Relaxed structures from a DFT study of these cases:
- a 2-atom Pd cluster on monolayer h-BN
- a single Pd adatom on monolayer h-BN
- a 3-atom Pd cluster on monolayer h-BN
- a 4-atom Pd cluster on monolayer h-BN
- a 5-atom Pd cluster on monolayer h-BN
- a 6-atom Pd cluster on monolayer h-BN

They can include metastable forms and reference structures, such as a clean host or a free molecule. Learned potentials proposed many of the starting structures, and made any amorphous part.

A slab (B25N25Pd5), relaxed in r2SCAN+rVV10:
55
Lattice="12.4975 0 0 6.2488 10.8232 0 0 0 18.5" pbc="T T F"
N 6.259 0.72 1.926
N 8.752 0.711 1.904
N 11.25 0.717 1.912
B 11.252 2.158 1.93
N 10.005 2.876 1.929
N 4.998 7.218 1.942
B 4.999 8.658 1.93
B 14.998 8.657 1.932
N 13.749 9.375 1.941
N 16.248 9.377 1.902
B 13.747 10.822 1.918
B 16.249 10.817 1.899
N 1.246 0.721 1.994
B 8.764 2.145 2.014
B 13.744 2.166 1.977
N 2.49 2.894 1.987
N 4.99 2.901 1.98
N 12.499 2.884 1.957
B 4.993 4.335 1.973
B 12.508 4.325 2.03
B 14.997 4.335 1.978
N 3.745 5.056 1.957
N 6.243 5.058 1.992
N 8.741 5.062 1.976
N 13.749 5.053 2.005
B 6.246 6.498 1.97
B 8.744 6.499 1.999
B 13.75 6.494 2.002
B 16.246 6.496 1.952
N 7.496 7.219 1.984
N 9.997 7.215 2.034
N 12.501 7.212 2.033
N 14.996 7.215 1.962
B 7.497 8.659 1.995
B 12.504 8.65 2.018
N 6.249 9.38 1.956
N 8.747 9.379 2.044
B 6.247 10.82 1.952
N 3.741 0.729 2.144
B 3.745 2.186 2.063
N 7.507 2.89 2.123
B 9.991 4.324 2.088
B 7.493 4.351 2.056
N 11.258 5.054 2.093
B 11.25 6.502 2.069
B 9.995 8.652 2.062
N 11.25 9.361 2.085
B 8.738 10.818 2.075
B 6.231 2.154 2.167
B 11.272 10.819 2.186
Pd 8.193 3.033 4.207
Pd 10.423 4.484 4.236
Pd 11.775 10.495 4.347
Pd 3.434 1.206 4.387
Pd 5.837 2.174 4.534

A slab (B25N25Pd5, net moment 2 μB), relaxed in r2SCAN+rVV10:
55
Lattice="12.4975 0 0 6.2488 10.8232 0 0 0 18.5" pbc="T T F"
B 0 0.002 1.896
N 1.249 0.723 1.91
N 3.747 0.715 1.922
N 6.249 0.71 1.92
N 8.751 0.715 1.925
N 11.248 0.723 1.911
B 7.498 8.664 1.913
B 10 8.664 1.94
B 12.497 8.66 1.932
B 14.995 8.664 1.941
B 17.497 8.664 1.914
N 6.249 9.385 1.883
N 8.749 9.382 1.908
N 11.249 9.379 1.911
N 13.746 9.379 1.911
N 16.246 9.381 1.907
B 8.746 10.822 1.908
B 11.246 10.819 1.911
B 13.749 10.819 1.913
B 16.249 10.822 1.909
B 6.248 2.142 2.022
B 3.742 2.153 1.998
B 8.756 2.152 2.001
B 11.25 2.163 1.96
B 13.745 2.164 1.961
N 2.494 2.885 2.011
N 4.994 2.865 2.038
N 7.504 2.864 2.047
N 10.004 2.885 2.007
N 12.498 2.887 1.978
B 12.498 4.328 2.01
N 11.253 5.053 2.028
N 13.743 5.053 2.035
B 11.252 6.498 2.009
B 13.744 6.498 2.011
N 4.997 7.228 1.973
N 7.5 7.228 1.972
N 10.007 7.225 2.011
N 12.498 7.218 1.974
N 14.988 7.224 2.013
B 10.013 4.324 2.079
B 14.981 4.323 2.092
B 6.249 6.513 2.075
B 8.75 6.515 2.114
B 16.246 6.516 2.12
N 3.732 5.057 2.198
N 6.249 5.067 2.191
N 8.765 5.056 2.174
B 4.997 4.309 2.314
B 7.503 4.312 2.301
Pd 4.921 3.451 4.345
Pd 7.596 3.458 4.338
Pd 3.646 5.803 4.388
Pd 8.846 5.824 4.391
Pd 6.25 5.832 4.473

A slab (B25N25Pd5, net moment 2 μB), relaxed in r2SCAN+rVV10:
55
Lattice="12.4975 0 0 6.2488 10.8232 0 0 0 18.5" pbc="T T F"
B 7.499 -0.001 1.916
N 6.257 0.72 1.938
N 8.752 0.709 1.869
N 11.25 0.716 1.902
B 11.253 2.157 1.918
N 10.006 2.876 1.893
B 4.994 4.335 1.944
N 3.745 5.056 1.948
N 6.243 5.058 1.943
N 8.742 5.064 1.926
B 6.247 6.499 1.944
B 16.245 6.496 1.946
N 4.997 7.216 1.931
B 4.998 8.657 1.929
B 14.997 8.657 1.94
N 16.248 9.376 1.9
B 16.248 10.817 1.883
N 1.246 0.721 2.02
B 8.762 2.147 1.961
B 13.744 2.166 1.996
N 2.491 2.894 2.007
N 4.99 2.899 1.961
N 7.505 2.893 2.035
N 12.5 2.883 1.961
B 12.508 4.323 2.042
B 14.996 4.336 1.985
B 7.495 4.351 1.984
N 13.748 5.052 2.017
B 8.745 6.5 1.983
B 13.75 6.494 2.015
N 7.496 7.22 1.972
N 14.996 7.215 1.968
B 7.496 8.659 2.011
N 6.248 9.379 1.966
N 13.748 9.376 1.963
B 6.246 10.82 1.962
B 3.746 2.187 2.085
B 6.237 2.159 2.116
B 9.987 4.323 2.062
N 11.256 5.052 2.1
B 11.249 6.502 2.089
N 9.997 7.215 2.051
N 12.5 7.212 2.057
B 9.997 8.653 2.103
B 12.503 8.651 2.051
N 8.747 9.378 2.091
N 11.251 9.362 2.136
B 8.735 10.816 2.127
N 3.741 0.729 2.208
B 11.28 10.818 2.244
Pd 8.259 2.963 4.159
Pd 10.457 4.478 4.212
Pd 3.461 1.194 4.368
Pd 11.87 10.615 4.421
Pd 5.851 2.299 4.551

A slab (B25N25Pd5), relaxed in PBEsol:
55
Lattice="12.5185 0 0 6.2592 10.8413 0 0 0 18.5311" pbc="T T F"
N 6.262 5.053 1.668
N 2.493 2.889 1.924
B 15.014 4.337 1.904
B 5.014 4.356 1.927
N 3.738 5.063 1.868
N 8.778 5.069 1.931
N 13.766 5.061 1.939
B 8.771 6.529 1.946
N 7.516 7.243 1.884
B 0 -0.001 2.038
N 1.249 0.722 1.998
N 3.752 0.72 2.025
B 3.735 2.16 1.999
B 11.271 2.166 2.027
B 13.765 2.166 1.965
N 4.992 2.885 2.011
N 7.515 2.883 2.035
N 10.023 2.89 2.029
N 12.517 2.891 1.975
B 10.033 4.334 1.994
B 12.52 4.336 1.961
B 7.495 4.357 1.956
N 11.272 5.063 1.971
B 6.272 6.483 1.976
B 11.272 6.51 1.972
B 13.768 6.505 1.988
B 16.258 6.497 2.018
N 10.028 7.238 1.959
N 12.521 7.231 1.998
N 15.017 7.229 2.037
B 7.512 8.677 1.969
B 10.018 8.68 1.985
B 12.519 8.675 2.035
N 6.259 9.397 2.041
N 8.764 9.399 1.982
N 11.269 9.398 2.026
B 8.76 10.84 2.002
N 6.258 0.713 2.091
N 8.765 0.715 2.111
N 11.267 0.721 2.067
B 6.252 2.155 2.111
B 8.778 2.159 2.093
N 5.004 7.223 2.095
B 5.01 8.677 2.103
B 15.023 8.671 2.085
N 13.772 9.393 2.079
N 16.275 9.393 2.116
B 11.264 10.838 2.051
B 13.771 10.835 2.099
B 16.278 10.837 2.103
Pd 8.069 5.385 4.037
Pd 5.048 3.749 4.11
Pd 5.587 6.358 4.151
Pd 7.458 2.919 4.265
Pd 6.522 4.72 5.961

A slab (B25N25Pd5), relaxed in rev-vdW-DF2:
55
Lattice="12.5465 0 0 6.2732 10.8656 0 0 0 18.5725" pbc="T T F"
N 6.272 5.07 1.735
N 8.799 5.07 1.843
B 10.045 4.346 1.896
B 12.546 4.346 1.926
B 15.048 4.346 1.907
N 3.748 5.07 1.861
N 11.296 5.072 1.912
N 13.797 5.072 1.919
N 1.254 0.724 2.046
N 11.292 0.724 2.047
B 3.75 2.167 2.047
B 8.797 2.167 2.041
B 11.295 2.172 1.985
B 13.798 2.171 1.987
N 2.504 2.895 1.962
N 10.043 2.895 1.954
N 12.547 2.896 1.952
B 5.022 4.364 1.962
B 7.525 4.364 1.953
B 6.273 6.495 1.999
B 8.8 6.513 1.972
B 11.296 6.521 1.954
B 13.797 6.521 1.959
B 16.292 6.513 1.978
N 5.01 7.247 2.036
N 7.536 7.246 2.032
N 10.047 7.248 1.986
N 12.547 7.247 1.98
N 15.046 7.248 1.991
B 10.041 8.694 2.043
B 12.547 8.693 2.04
B 15.052 8.694 2.048
B 0 0.001 2.063
B 2.508 0 2.069
B 10.039 0 2.071
N 3.762 0.722 2.08
N 6.273 0.722 2.113
N 8.784 0.722 2.079
B 6.273 2.164 2.114
N 5.011 2.894 2.072
N 7.535 2.894 2.065
B 7.531 8.702 2.08
B 17.563 8.703 2.084
N 6.273 9.419 2.083
N 8.785 9.418 2.071
N 11.293 9.418 2.064
N 13.8 9.418 2.067
N 16.308 9.418 2.076
B 11.291 10.864 2.093
B 13.803 10.864 2.094
Pd 7.55 3.818 4.234
Pd 5.021 6.534 4.238
Pd 7.592 6.534 4.242
Pd 5.007 3.823 4.255
Pd 6.299 5.197 6.091

A slab (B25N25Pd5, net moment 2 μB), relaxed in PBEsol:
55
Lattice="12.5185 0 0 6.2592 10.8413 0 0 0 18.5311" pbc="T T F"
N 8.766 0.72 1.598
N 7.502 2.903 1.821
B 7.533 -0.001 1.87
B 10.001 0.021 1.945
N 11.281 0.726 1.921
B 8.748 2.151 1.866
N 13.764 9.383 1.885
B 0.004 0.001 1.997
B 2.504 -0.001 2.038
N 1.256 0.724 2.024
N 3.756 0.723 2.044
N 6.258 0.724 1.979
B 1.257 2.168 2.035
B 3.756 2.169 2.046
B 6.259 2.185 1.962
B 11.284 2.165 1.989
N 5.004 2.895 2.022
N 10.017 2.891 1.991
N 12.526 2.894 2.024
B 5.006 4.339 2.044
B 7.509 4.337 1.952
B 10.013 4.348 2.025
B 12.521 4.337 2.043
N 6.258 5.061 2.032
N 8.762 5.062 1.992
N 11.267 5.059 2.04
B 8.762 6.505 2.023
B 11.266 6.505 2.027
B 13.768 6.502 2.043
N 7.511 7.228 2.045
N 10.014 7.226 2.023
N 12.517 7.224 2.01
B 7.512 8.673 2.042
B 10.013 8.671 2.017
B 12.515 8.668 1.959
B 15.008 8.664 2.026
N 6.262 9.396 2.038
N 8.763 9.396 2.033
N 11.263 9.393 1.987
B 11.258 10.835 2.021
N 2.507 2.892 2.056
B 2.504 4.337 2.065
N 3.755 5.06 2.075
N 13.771 5.058 2.057
B 3.754 6.504 2.083
B 6.26 6.504 2.061
N 5.008 7.226 2.092
N 15.02 7.222 2.064
B 5.017 8.669 2.081
N 16.273 9.392 2.058
Pd 7.149 0.635 4.081
Pd 9.567 2.084 4.06
Pd 15.777 10.26 4.096
Pd 7.434 2.95 5.233
Pd 8.673 0.855 6.109

A slab (B25N25Pd5, net moment 2 μB), relaxed in rev-vdW-DF2:
55
Lattice="12.5465 0 0 6.2732 10.8656 0 0 0 18.5725" pbc="T T F"
N 8.784 0.721 1.625
N 7.52 2.908 1.818
B 10.027 0.018 1.937
N 11.305 0.726 1.912
B 8.77 2.16 1.852
N 13.796 9.406 1.892
B 13.819 10.864 1.871
B 0.004 0.001 2.001
N 1.258 0.725 2.032
N 6.273 0.726 1.981
B 1.26 2.173 2.035
B 3.766 2.174 2.049
B 6.273 2.189 1.951
B 11.308 2.169 1.972
N 5.017 2.902 2.015
N 10.039 2.896 1.977
N 12.554 2.9 2.014
B 5.016 4.349 2.035
B 7.525 4.346 1.951
B 12.548 4.346 2.041
B 10.036 4.356 2.021
N 6.272 5.072 2.032
N 8.781 5.072 1.999
N 11.292 5.07 2.044
B 8.781 6.519 2.043
B 11.291 6.519 2.041
B 13.799 6.517 2.047
N 10.036 7.242 2.046
N 12.545 7.241 2.023
B 10.036 8.691 2.041
B 12.544 8.688 1.972
B 15.043 8.684 2.02
N 11.289 9.414 2.005
B 11.285 10.86 2.03
B 2.51 -0.001 2.054
N 3.765 0.725 2.056
N 2.512 2.898 2.058
B 2.509 4.346 2.063
N 3.763 5.072 2.069
N 13.801 5.069 2.058
B 3.763 6.519 2.083
B 6.274 6.519 2.072
N 5.018 7.243 2.1
N 7.527 7.244 2.067
N 15.053 7.239 2.06
B 5.026 8.689 2.088
B 7.529 8.692 2.064
N 6.275 9.417 2.051
N 8.783 9.416 2.057
N 16.308 9.415 2.062
Pd 9.61 2.13 4.127
Pd 7.152 0.644 4.157
Pd 15.835 10.303 4.172
Pd 7.434 3.015 5.277
Pd 8.697 0.901 6.189

A slab (B25N25Pd6, net moment 2 μB), relaxed in r2SCAN+rVV10:
56
Lattice="12.4975 0 0 6.2488 10.8232 0 0 0 18.5" pbc="T T F"
N 7.498 7.218 1.755
B 6.249 6.509 1.932
B 8.747 6.51 1.94
B 11.253 6.497 1.94
B 16.241 6.497 1.929
N 4.986 7.221 1.88
N 10.01 7.221 1.892
N 12.5 7.217 1.949
N 14.994 7.217 1.945
B 2.501 0.001 2.038
B 5 0.001 2.026
B 7.499 0 2.034
B 9.998 0 2.04
N 3.75 0.721 2.045
N 6.25 0.721 2.048
B 1.25 2.163 2.05
B 3.747 2.162 2.048
N 2.499 2.885 2.036
N 12.498 2.886 2.045
B 4.985 4.321 2.02
B 10.011 4.322 2.037
B 12.5 4.328 2.005
B 14.994 4.328 1.996
N 6.243 5.044 1.998
N 8.754 5.045 2.016
N 3.744 5.05 1.968
N 11.253 5.051 1.984
N 13.747 5.051 1.979
B 13.747 6.494 1.958
B 7.5 8.653 1.968
B 10.006 8.663 1.952
B 12.499 8.66 1.969
B 14.995 8.66 1.972
B 17.488 8.661 1.962
N 6.242 9.382 2.013
N 8.756 9.384 1.988
N 11.253 9.383 1.978
N 13.747 9.382 1.993
N 16.242 9.383 1.99
B 12.497 0.001 2.053
N 1.25 0.722 2.056
N 8.748 0.721 2.057
N 11.247 0.721 2.062
B 6.247 2.161 2.064
B 8.751 2.161 2.073
B 11.251 2.162 2.062
N 4.997 2.882 2.051
N 7.499 2.881 2.074
N 10.001 2.883 2.067
B 7.498 4.316 2.064
Pd 6.177 5.801 4.191
Pd 8.774 5.86 4.204
Pd 7.413 8.276 4.278
Pd 7.486 4.942 6.398
Pd 6.16 7.18 6.353
Pd 8.697 7.248 6.36

A slab (B25N25Pd6, net moment 2 μB), relaxed in r2SCAN+rVV10:
56
Lattice="12.4975 0 0 6.2488 10.8232 0 0 0 18.5" pbc="T T F"
N 5 7.215 1.68
N 16.235 9.39 1.829
B 9.993 0.005 1.896
N 8.745 0.724 1.94
N 11.246 0.728 1.931
B 4.997 4.319 1.916
N 3.75 5.04 1.922
N 6.249 5.038 1.893
B 3.765 6.492 1.937
B 6.231 6.49 1.909
B 17.484 8.65 1.872
B 7.497 0.002 1.987
B 12.498 0.017 1.985
N 1.252 0.725 2.028
N 3.749 0.72 2.044
N 6.247 0.72 2.005
B 1.251 2.169 2.025
B 3.748 2.162 2.003
B 6.248 2.162 1.969
B 8.748 2.166 1.961
B 11.247 2.169 1.981
N 2.5 2.885 2.013
N 4.998 2.879 1.956
N 7.499 2.884 1.959
N 9.998 2.888 1.983
N 12.498 2.888 2.023
B 2.502 4.328 2.004
B 7.498 4.325 1.957
B 10 4.329 2.029
N 8.75 5.048 2.015
N 7.5 7.212 2.045
N 14.999 7.219 2.05
B 14.994 8.67 1.982
N 6.251 9.388 1.957
N 13.744 9.383 2.025
B 2.501 0.003 2.058
B 12.5 4.33 2.06
N 11.249 5.051 2.08
N 13.749 5.05 2.063
B 8.757 6.487 2.074
B 11.251 6.492 2.114
B 13.746 6.491 2.099
N 9.999 7.214 2.118
N 12.499 7.216 2.122
B 7.507 8.664 2.061
B 10 8.658 2.111
B 12.498 8.659 2.091
N 8.751 9.382 2.089
N 11.248 9.379 2.098
B 11.248 10.822 2.051
Pd 5.526 9.141 4.149
Pd 6.52 6.752 4.199
Pd 16.186 7.059 4.177
Pd 5.088 6.269 6.275
Pd 16.683 8.642 6.278
Pd 6.741 8.273 6.413

A slab (B25N25Pd6, net moment 2 μB), relaxed in r2SCAN+rVV10:
56
Lattice="12.4975 0 0 6.2488 10.8232 0 0 0 18.5" pbc="T T F"
N 13.747 9.38 1.709
N 6.241 0.735 1.827
N 15.004 7.202 1.828
B 3.746 2.168 1.948
B 6.245 2.171 1.893
N 4.996 2.889 1.91
B 2.501 4.325 1.949
B 4.999 4.329 1.924
N 3.75 5.047 1.91
B 3.752 6.488 1.893
B 14.98 8.652 1.926
B 13.733 10.812 1.927
B 2.497 0.002 2.044
B 4.996 0.018 1.961
N 3.741 0.727 1.979
N 8.748 0.728 2.031
B 1.249 2.164 2.038
B 8.747 2.179 2.037
N 2.497 2.885 1.974
N 7.498 2.892 1.957
B 7.498 4.332 1.99
B 12.498 4.326 2.047
N 13.748 5.042 1.979
N 6.25 5.051 1.954
B 6.252 6.492 1.989
B 13.761 6.482 1.958
N 5.003 7.212 1.955
N 12.499 7.209 2.016
B 5.011 8.65 2.034
B 12.517 8.669 1.97
N 11.243 9.384 2.014
N 16.253 9.377 2.024
B 0.002 -0.001 2.091
B 10.007 0.005 2.091
N 1.249 0.722 2.064
N 11.251 0.723 2.106
B 11.248 2.167 2.094
N 9.999 2.888 2.081
N 12.497 2.885 2.067
B 9.997 4.331 2.077
N 11.248 5.048 2.079
N 8.748 5.051 2.053
B 8.747 6.493 2.07
B 11.241 6.488 2.083
N 7.499 7.215 2.052
N 9.996 7.214 2.088
B 7.5 8.657 2.074
B 9.99 8.656 2.082
N 6.252 9.38 2.078
N 8.746 9.382 2.076
Pd 7.989 0.323 4.188
Pd 13.152 7.578 4.216
Pd 15.554 8.951 4.189
Pd 11.827 9.792 4.22
Pd 14.33 8.331 6.336
Pd 13.06 10.452 6.341

A slab (B25N25Pd6, net moment 2 μB), relaxed in r2SCAN+rVV10:
56
Lattice="12.4975 0 0 6.2488 10.8232 0 0 0 18.5" pbc="T T F"
N 16.248 9.379 1.617
N 5.005 7.203 1.849
B 17.48 8.653 1.849
N 11.255 0.732 1.873
B 15.003 8.675 1.86
N 13.735 9.382 1.863
B 16.255 10.811 1.88
B 4.995 0 2.041
B 12.497 0.014 1.98
N 1.252 0.724 2.038
N 6.243 0.723 2.027
N 8.745 0.723 1.977
B 1.251 2.167 2.043
B 8.749 2.173 2.03
B 11.251 2.168 1.968
N 10 2.889 2.004
N 12.5 2.889 2.024
B 5.002 4.326 2.031
B 7.499 4.329 2.042
B 9.999 4.33 2.037
B 12.498 4.331 2.05
N 3.752 5.046 2.022
N 6.25 5.048 2.013
N 8.749 5.05 2.044
N 11.249 5.052 2.049
B 3.763 6.484 1.964
B 6.25 6.489 1.957
B 8.749 6.492 2.039
B 11.247 6.494 2.045
B 13.742 6.492 2.04
N 7.5 7.212 2.005
N 12.497 7.216 2.017
N 15.003 7.217 1.997
B 7.503 8.652 2.039
B 12.494 8.661 1.97
N 6.245 9.379 1.995
N 11.245 9.38 2.027
B 13.734 10.819 1.97
B 2.498 0 2.064
N 3.747 0.721 2.068
B 3.749 2.164 2.067
B 6.248 2.164 2.052
N 2.5 2.887 2.067
N 4.999 2.885 2.06
N 7.498 2.886 2.054
B 2.502 4.329 2.056
N 13.749 5.053 2.063
N 9.998 7.215 2.052
B 9.997 8.658 2.054
N 8.746 9.379 2.068
Pd 9.314 0.016 4.133
Pd 15.393 8.107 4.147
Pd 17.817 9.337 4.16
Pd 17.009 7.979 6.303
Pd 14.833 9.385 6.282
Pd 17.066 10.577 6.304

A slab (B25N25Pd6, net moment 2 μB), relaxed in r2SCAN+rVV10:
56
Lattice="12.4975 0 0 6.2488 10.8232 0 0 0 18.5" pbc="T T F"
N 7.499 7.218 1.729
B 6.25 6.51 1.91
B 8.746 6.51 1.918
B 11.254 6.497 1.936
B 16.241 6.496 1.925
N 4.986 7.221 1.875
N 10.01 7.221 1.886
N 14.994 7.217 1.947
B 2.501 0 2.047
B 5 0 2.034
B 7.498 0 2.04
B 9.997 0 2.05
N 2.498 2.885 2.047
B 4.986 4.322 2.012
B 7.499 4.317 2.042
B 10.011 4.322 2.028
B 12.5 4.328 2.01
B 14.993 4.327 2.001
N 6.243 5.045 1.978
N 8.754 5.046 1.995
N 3.743 5.05 1.963
N 11.253 5.051 1.979
N 13.747 5.05 1.984
B 13.747 6.494 1.961
N 12.501 7.218 1.95
B 7.5 8.65 1.956
B 10.006 8.662 1.952
B 12.5 8.661 1.974
B 14.995 8.66 1.977
B 17.488 8.661 1.962
N 6.244 9.381 2.015
N 8.754 9.382 1.992
N 11.252 9.383 1.984
N 13.748 9.382 1.997
N 16.243 9.383 1.995
B -0.001 0 2.064
N 1.25 0.72 2.069
N 3.75 0.721 2.056
N 6.249 0.722 2.054
N 8.748 0.721 2.064
N 11.247 0.721 2.076
B 1.25 2.162 2.063
B 3.747 2.162 2.056
B 6.247 2.162 2.063
B 8.75 2.162 2.073
B 11.25 2.163 2.073
N 4.997 2.883 2.052
N 7.499 2.882 2.064
N 10 2.883 2.069
N 12.498 2.885 2.058
Pd 6.173 5.833 4.164
Pd 8.781 5.891 4.177
Pd 7.421 8.303 4.293
Pd 7.488 4.921 6.333
Pd 6.165 7.179 6.345
Pd 8.7 7.242 6.354

A slab (B25N25Pd6, net moment 2 μB), relaxed in r2SCAN+rVV10:
56
Lattice="12.4975 0 0 6.2488 10.8232 0 0 0 18.5" pbc="T T F"
N 2.506 2.878 1.684
N 12.487 2.884 1.68
N 13.752 5.061 1.677
B 13.744 2.17 1.814
B 2.497 4.324 1.813
B 12.504 4.33 1.81
N 1.244 0.71 1.904
N 3.762 5.051 1.905
N 11.241 5.062 1.901
B 11.241 6.504 1.947
N 12.488 7.225 1.947
N 11.244 0.709 1.954
B 3.739 2.182 1.989
B 11.268 2.164 1.981
N 5.012 2.889 1.961
B 5.011 4.329 1.958
B 9.998 4.345 2.037
N 6.256 5.052 2.025
B 3.763 6.487 2.038
B 6.253 6.493 2.042
B 8.747 6.498 2.038
B 13.736 6.477 1.977
N 7.499 7.215 2.048
N 9.993 7.221 2.014
B 7.496 8.655 2.04
B 12.494 8.659 2.045
N 6.247 9.373 2.022
B 6.243 10.813 1.953
B 8.735 10.815 2.036
B 7.498 0 2.107
N 3.747 0.717 2.103
N 6.25 0.722 2.1
N 8.749 0.72 2.101
B 6.25 2.167 2.056
B 8.742 2.161 2.115
N 7.501 2.888 2.09
N 9.997 2.89 2.103
B 7.502 4.332 2.064
N 8.748 5.056 2.059
N 5.003 7.213 2.059
N 15.001 7.215 2.1
B 5 8.655 2.061
B 9.995 8.66 2.054
B 14.997 8.666 2.11
N 8.744 9.378 2.055
N 11.245 9.381 2.077
N 13.745 9.381 2.095
N 16.247 9.378 2.086
B 11.254 10.819 2.109
B 16.249 10.82 2.053
Pd 3.506 1.688 4.244
Pd 10.946 2.626 4.243
Pd 14.29 6.54 4.238
Pd 13.482 2.108 4.266
Pd 2.702 4.147 4.267
Pd 12.56 4.612 4.253

A slab (B25N25Pd6, net moment 2 μB), relaxed in PBEsol:
56
Lattice="12.5185 0 0 6.2592 10.8413 0 0 0 18.5311" pbc="T T F"
N 2.512 2.881 1.666
N 12.506 2.889 1.666
N 13.775 5.071 1.664
B 13.766 2.175 1.827
B 2.499 4.329 1.828
B 12.527 4.336 1.828
N 1.244 0.709 1.923
N 11.262 0.707 1.95
N 3.771 5.059 1.928
N 11.259 5.073 1.928
N 12.508 7.24 1.948
B 3.746 2.189 1.996
B 6.262 2.171 2.042
B 11.29 2.166 1.996
N 5.023 2.894 1.952
B 5.023 4.336 1.962
N 6.268 5.061 2.025
B 6.264 6.504 2.047
B 8.761 6.509 2.047
B 11.259 6.519 1.959
B 13.757 6.486 1.994
N 10.009 7.234 2.022
B 7.508 8.669 2.045
B 12.515 8.674 2.038
N 6.256 9.387 2.021
B 6.251 10.828 1.958
B 16.275 10.838 2.04
B 7.511 0 2.089
N 3.755 0.717 2.112
N 6.262 0.724 2.085
N 8.762 0.72 2.085
B 8.754 2.163 2.109
N 7.513 2.892 2.08
N 10.011 2.894 2.116
B 7.515 4.338 2.064
B 10.014 4.353 2.063
N 8.763 5.064 2.072
B 3.77 6.498 2.062
N 5.012 7.225 2.071
N 7.511 7.227 2.051
N 15.027 7.23 2.112
B 5.007 8.669 2.061
B 10.011 8.675 2.06
B 15.022 8.683 2.107
N 8.758 9.393 2.068
N 11.264 9.397 2.077
N 13.768 9.398 2.083
N 16.274 9.393 2.078
B 8.75 10.832 2.059
B 11.275 10.836 2.107
Pd 3.48 1.682 4.182
Pd 13.495 2.11 4.161
Pd 10.98 2.651 4.183
Pd 2.697 4.131 4.157
Pd 12.596 4.613 4.151
Pd 14.331 6.513 4.18

A slab (B25N25Pd6, net moment 2 μB), relaxed in rev-vdW-DF2:
56
Lattice="12.5465 0 0 6.2732 10.8656 0 0 0 18.5725" pbc="T T F"
N 2.515 2.89 1.712
N 12.537 2.897 1.71
N 13.805 5.079 1.707
B 13.797 2.178 1.839
B 2.507 4.341 1.84
B 12.553 4.347 1.838
N 1.249 0.712 1.918
N 3.777 5.071 1.921
N 11.284 5.082 1.918
N 11.288 0.711 1.962
B 3.755 2.191 2.004
B 11.312 2.171 2.003
N 5.032 2.9 1.965
B 5.031 4.346 1.963
N 6.281 5.072 2.025
B 6.277 6.518 2.044
B 8.781 6.524 2.042
B 11.286 6.53 1.956
B 13.79 6.503 1.998
N 7.528 7.244 2.049
N 10.032 7.25 2.019
N 12.537 7.254 1.955
B 7.525 8.689 2.041
B 12.543 8.693 2.045
N 6.271 9.41 2.021
B 6.267 10.855 1.958
B 8.769 10.857 2.046
B 16.312 10.863 2.05
B 7.528 0 2.101
N 3.762 0.72 2.116
N 6.275 0.725 2.096
N 8.782 0.722 2.097
B 6.275 2.176 2.052
B 8.775 2.169 2.115
N 7.53 2.899 2.086
N 10.035 2.901 2.12
B 7.531 4.348 2.064
B 10.037 4.362 2.05
N 8.783 5.075 2.063
B 3.778 6.512 2.05
N 5.022 7.242 2.063
N 15.06 7.244 2.116
B 5.019 8.689 2.061
B 10.034 8.694 2.057
B 15.056 8.701 2.111
N 8.779 9.414 2.058
N 11.29 9.418 2.079
N 13.799 9.418 2.093
N 16.31 9.415 2.083
B 11.299 10.861 2.11
Pd 3.521 1.683 4.271
Pd 13.528 2.106 4.302
Pd 10.983 2.636 4.27
Pd 2.717 4.154 4.299
Pd 12.61 4.634 4.289
Pd 14.355 6.564 4.266

A slab (B25N25Pd6, net moment 2 μB), relaxed in PBEsol:
56
Lattice="12.5185 0 0 6.2592 10.8413 0 0 0 18.5311" pbc="T T F"
N 16.274 9.396 1.615
N 11.275 0.735 1.883
N 5.014 7.213 1.868
B 15.029 8.693 1.891
B 17.506 8.668 1.884
N 13.756 9.398 1.879
B 16.286 10.826 1.898
B 5.003 0 2.039
B 12.519 0.016 2.004
N 1.255 0.727 2.045
N 6.253 0.724 2.039
N 8.761 0.722 2.014
B 1.253 2.172 2.041
B 8.765 2.178 2.046
B 11.27 2.173 1.966
N 10.017 2.895 2
N 12.521 2.895 2.016
B 5.01 4.333 2.033
B 7.512 4.336 2.034
B 10.016 4.338 2.021
B 12.519 4.338 2.039
N 3.758 5.054 2.035
N 6.261 5.055 2.009
N 8.764 5.059 2.026
N 11.268 5.061 2.029
B 3.77 6.495 1.993
B 6.261 6.5 1.958
B 8.764 6.503 2.021
B 11.265 6.505 2.025
B 13.762 6.503 2.05
N 7.513 7.224 2
N 10.014 7.227 2.03
N 12.516 7.228 2.007
N 15.026 7.229 2.023
B 7.518 8.665 2.049
B 10.014 8.672 2.041
B 12.514 8.674 1.967
N 6.257 9.396 2.021
N 11.262 9.396 2.017
B 13.755 10.835 1.997
B 2.503 0.001 2.064
N 3.753 0.723 2.064
B 3.755 2.168 2.064
B 6.258 2.167 2.057
N 2.505 2.893 2.063
N 5.008 2.889 2.059
N 7.511 2.891 2.058
B 2.506 4.336 2.059
N 13.772 5.061 2.063
N 8.761 9.396 2.066
Pd 15.453 8.097 4.099
Pd 17.838 9.363 4.103
Pd 15.564 10.798 4.097
Pd 17.027 8.082 6.235
Pd 14.825 9.407 6.233
Pd 17.055 10.655 6.238
